Relaxed structures: R32 Ni3S2(10-11) on P63/mmc Ru(0001)

5 cells of Ni3S2(10-11) on 12 of Ru(0001), with [1-210] along [11-20]; the film is strained by −1.8% and −4.6% in the plane and +3.6% along its normal. The learned potential PET-MAD placed the film on the substrate, for up to three pairs of terminations. DFT then relaxed up to 6 Å on each side of the interface, with the rest of the substrate held and the rest of the film rigid, and the same atoms of each slab alone.

The interface (45 Ni, 72 Ru and 30 S atoms), relaxed in r2SCAN+rVV10:
147
Lattice="5.3983 0 0 -2.6992 14.0253 0 0 0 38.4" pbc="T T F"
Ru 0.001 1.557 7.635
Ru 2.7 1.557 7.635
Ru 1.35 3.895 7.635
Ru 4.05 3.895 7.635
Ru 0.001 6.232 7.635
Ru 2.7 6.232 7.635
Ru -1.349 8.57 7.635
Ru 1.35 8.57 7.635
Ru 0.001 10.907 7.635
Ru 2.7 10.907 7.635
Ru -1.349 13.245 7.635
Ru 1.35 13.245 7.635
Ru 1.35 0.779 9.687
Ru 4.049 0.779 9.687
Ru 0 3.117 9.687
Ru 2.699 3.117 9.687
Ru 1.35 5.455 9.687
Ru 4.049 5.455 9.687
Ru 0 7.792 9.687
Ru 2.699 7.792 9.687
Ru -1.349 10.13 9.687
Ru 1.35 10.13 9.687
Ru 0 12.467 9.687
Ru 2.699 12.467 9.687
Ru -0.001 1.557 11.838
Ru 2.699 1.557 11.838
Ru 1.349 3.895 11.838
Ru 4.048 3.895 11.838
Ru -0.001 6.232 11.838
Ru 2.699 6.232 11.838
Ru -1.35 8.57 11.838
Ru 1.349 8.57 11.838
Ru -0.001 10.907 11.838
Ru 2.698 10.907 11.838
Ru -1.35 13.245 11.838
Ru 1.349 13.245 11.838
Ru 1.344 0.788 13.989
Ru 4.052 0.786 13.988
Ru -0.01 3.116 13.988
Ru 2.702 3.12 13.969
Ru 4.046 5.45 13.973
Ru 1.348 5.464 13.971
Ru -0.013 7.797 13.966
Ru 2.694 7.799 13.955
Ru -1.35 10.141 13.968
Ru 1.351 10.148 13.973
Ru 0.002 12.485 13.98
Ru 2.698 12.476 13.975
Ru 2.704 1.55 16.109
Ru -0.013 1.565 16.143
Ru 1.322 3.898 16.084
Ru 4.055 3.908 16.135
Ru -0.022 6.243 16.086
Ru 2.716 6.239 16.068
Ru -1.368 8.591 16.094
Ru 1.329 8.56 16.054
Ru -0.005 10.902 16.075
Ru 2.719 10.901 16.09
Ru -1.352 13.245 16.117
Ru 1.356 13.244 16.123
Ru 2.688 3.156 18.111
Ru 1.335 5.463 18.07
Ru -0.01 7.792 18.146
Ru 2.665 7.789 18.08
Ru 1.381 10.099 18.095
Ru 2.71 12.475 18.143
Ru 1.338 0.785 18.179
Ru 4.036 0.77 18.227
Ru 4.033 5.451 18.245
Ru 0.02 12.486 18.167
Ru -0.014 3.163 18.271
Ru -1.34 10.117 18.259
S 0.116 1.649 20.139
S 2.649 4.497 20.143
S 2.622 10.129 20.177
Ni 3.537 2.475 20.349
S 0.114 7.177 20.342
Ni 3.603 8.203 20.331
Ni 0.495 10.815 20.281
Ni 0.573 5.087 20.358
S -0.093 12.937 20.4
Ni -2.103 13.617 20.381
Ni 3.919 5.903 21.266
Ni 1.325 8.697 21.325
Ni 3.936 0.303 21.351
Ni 1.296 3.03 21.35
Ni -1.552 11.485 21.365
S 2.695 1.708 22.444
S -0.004 4.451 22.442
S 2.718 7.311 22.409
S -0.004 10.095 22.421
Ni 0.578 12.195 22.435
Ni 0.635 0.966 22.471
Ni 3.351 3.804 22.46
Ni 0.65 6.56 22.453
Ni 3.37 9.389 22.498
S 2.629 12.914 22.459
S -0.037 1.642 24.488
Ni 3.312 2.36 24.494
S 2.664 4.451 24.486
Ni 0.617 5.157 24.484
S -0.031 7.245 24.478
Ni 3.312 7.95 24.493
S 2.66 10.052 24.494
Ni 0.616 10.774 24.481
S -0.048 12.858 24.49
Ni -2.096 13.571 24.495
Ni 3.937 0.247 25.543
Ni 1.238 3.053 25.543
Ni 3.937 5.858 25.543
Ni 1.238 8.663 25.543
Ni -1.461 11.468 25.543
Ni 0.616 0.951 26.603
S 2.661 1.662 26.588
Ni 3.315 3.756 26.603
S -0.038 4.467 26.588
Ni 0.616 6.561 26.603
S 2.661 7.272 26.588
Ni 3.315 9.366 26.603
S -0.038 10.077 26.588
Ni 0.616 12.171 26.603
S 2.661 12.882 26.588
S -0.03 1.615 28.639
Ni 3.302 2.295 28.609
S 2.669 4.419 28.639
Ni 0.603 5.1 28.609
S -0.03 7.225 28.639
Ni 3.302 7.905 28.609
S 2.669 10.03 28.639
Ni 0.603 10.711 28.609
S -0.03 12.835 28.639
Ni -2.096 13.516 28.609
Ni 3.953 0.251 29.718
Ni 1.253 3.056 29.718
Ni 3.953 5.861 29.718
Ni 1.253 8.666 29.718
Ni -1.446 11.471 29.718
Ni 0.728 0.905 30.628
Ni 3.427 3.71 30.628
Ni 0.728 6.515 30.628
Ni 3.427 9.32 30.628
Ni 0.728 12.125 30.628
S 2.697 1.706 30.793
S -0.002 4.511 30.793
S 2.697 7.316 30.793
S -0.002 10.121 30.793
S 2.697 12.926 30.793

The strained slab of R32 Ni3S2(10-11) alone (45 Ni and 30 S atoms), relaxed in r2SCAN+rVV10:
75
Lattice="5.3983 0 0 -2.6992 14.0253 0 0 0 24" pbc="T T F"
S -0.018 1.565 6.72
S 2.681 4.369 6.72
S -0.018 7.175 6.72
S 2.681 9.98 6.72
S -0.018 12.785 6.72
Ni 3.422 2.38 6.925
Ni 0.723 5.185 6.925
Ni 3.422 7.99 6.925
Ni 0.723 10.795 6.925
Ni -1.976 13.6 6.925
Ni 3.936 0.21 7.826
Ni 1.237 3.015 7.826
Ni 3.936 5.82 7.826
Ni 1.237 8.625 7.826
Ni -1.462 11.43 7.826
Ni 0.59 0.956 8.942
S 2.651 1.64 8.899
Ni 3.29 3.761 8.942
S -0.048 4.445 8.899
Ni 0.59 6.566 8.942
S 2.651 7.25 8.899
Ni 3.29 9.371 8.942
S -0.048 10.055 8.899
Ni 0.59 12.176 8.942
S 2.651 12.86 8.899
Ni 3.299 2.326 10.941
Ni 0.6 5.131 10.941
Ni 3.299 7.936 10.941
Ni 0.6 10.741 10.941
Ni -2.099 13.546 10.941
S -0.051 1.612 10.956
S 2.648 4.417 10.956
S -0.051 7.222 10.956
S 2.648 10.028 10.956
S -0.051 12.833 10.956
Ni 3.924 0.22 12.002
Ni 1.225 3.025 12.002
Ni 3.924 5.83 12.002
Ni 1.225 8.635 12.002
Ni -1.474 11.44 12.002
S 2.648 1.635 13.048
S -0.051 4.44 13.048
S 2.648 7.245 13.048
S -0.051 10.05 13.048
S 2.648 12.855 13.048
Ni 0.603 0.923 13.062
Ni 3.302 3.729 13.062
Ni 0.603 6.534 13.062
Ni 3.302 9.339 13.062
Ni 0.603 12.144 13.062
S -0.043 1.587 15.098
Ni 3.289 2.268 15.068
S 2.656 4.392 15.098
Ni 0.59 5.073 15.068
S -0.043 7.197 15.098
Ni 3.289 7.878 15.068
S 2.656 10.002 15.098
Ni 0.59 10.683 15.068
S -0.043 12.807 15.098
Ni -2.109 13.488 15.068
Ni 3.94 0.224 16.177
Ni 1.24 3.029 16.177
Ni 3.94 5.834 16.177
Ni 1.24 8.639 16.177
Ni -1.459 11.444 16.177
Ni 0.715 0.878 17.087
Ni 3.414 3.683 17.087
Ni 0.715 6.488 17.087
Ni 3.414 9.293 17.087
Ni 0.715 12.098 17.087
S 2.684 1.679 17.252
S -0.015 4.483 17.252
S 2.684 7.289 17.252
S -0.015 10.094 17.252
S 2.684 12.899 17.252
